Relaxed point defects in ZrTiN (Pmmn)

Each is one defect in a periodic cell, named by the atoms that it adds and removes. Nearby atoms may have rearranged, and its site needn't be the most stable one. Unless it was free, the lattice is the bulk crystal's, which may come from another functional.

One interstitial Li atom (LiN24Ti24Zr24), relaxed in r2SCAN with the lattice free:
73
Lattice="0.0061 -8.2247 -6.7055 -0.006 -8.225 6.706 -9.5445 0.0003 -6.6971" pbc="T T T"
N -7.138 -7.235 -10.806
Ti -7.123 -9.289 -10.659
Ti -8.722 -11.332 -9.44
Ti -8.725 -7.219 -9.414
Ti -5.54 -7.225 -9.424
N -8.724 -9.276 -9.274
N -5.518 -9.281 -9.283
N -8.73 -5.159 -9.247
Zr -7.134 -9.25 -7.683
Zr -3.951 -9.286 -7.686
Zr -7.134 -5.159 -7.632
Li -8.585 -13.385 -5.856
Zr -5.535 -7.218 -5.756
Zr -2.321 -7.155 -5.751
Zr -5.535 -3.101 -5.756
Zr -8.742 -15.791 -5.706
Zr -5.605 -11.432 -5.74
Zr -2.379 -11.342 -5.746
Zr -8.742 -10.978 -5.706
Zr -8.731 -7.292 -5.741
Zr -8.731 -3.026 -5.741
N -3.98 -11.328 -4.155
N -3.932 -7.22 -4.167
N -3.932 -3.099 -4.167
N -7.144 -11.309 -4.1
N -0.777 -11.332 -4.147
N -7.134 -7.216 -4.149
N -0.768 -7.238 -4.118
N -7.134 -3.103 -4.149
Ti -3.976 -13.384 -3.977
Ti -7.128 -9.254 -3.953
Ti -3.956 -9.275 -4.004
Ti -0.784 -9.296 -3.955
Ti -7.134 -5.16 -4.04
Ti -3.93 -5.159 -4.006
Ti -7.114 -13.384 -3.88
Ti -0.78 -5.16 -3.938
Ti -5.525 -7.215 -2.766
Ti -5.525 -3.104 -2.766
Ti -8.731 -11.325 -2.708
Ti -5.546 -11.318 -2.718
Ti -2.383 -11.33 -2.748
Ti -8.728 -7.212 -2.734
Ti -2.362 -7.222 -2.736
Ti -2.362 -3.097 -2.736
N -2.369 -13.384 -2.614
N -8.73 -9.267 -2.568
N -5.524 -9.263 -2.577
N -2.391 -9.278 -2.577
N -8.731 -5.159 -2.603
N -5.526 -5.159 -2.643
N -2.352 -5.159 -2.564
N -5.55 -13.384 -2.533
Zr -0.821 -13.384 -1.052
Zr -7.059 -5.16 -1.095
Zr -3.949 -13.385 -0.972
Zr -7.14 -9.294 -0.977
Zr -3.957 -9.258 -0.981
Zr -0.771 -9.233 -0.983
Zr -3.954 -5.16 -0.993
Zr -0.777 -5.16 -0.95
Zr -0.771 -1.087 -0.984
Zr -2.327 -11.389 0.955
Zr -2.386 -7.201 0.96
Zr -5.611 -7.111 0.966
N -0.774 -11.306 2.587
N -3.986 -7.216 2.55
N -0.783 -7.213 2.559
Ti -3.962 -9.269 2.702
Ti -0.785 -5.16 2.686
Ti -0.791 -9.248 2.75
Ti -2.389 -7.214 3.958
N -2.397 -9.266 4.129
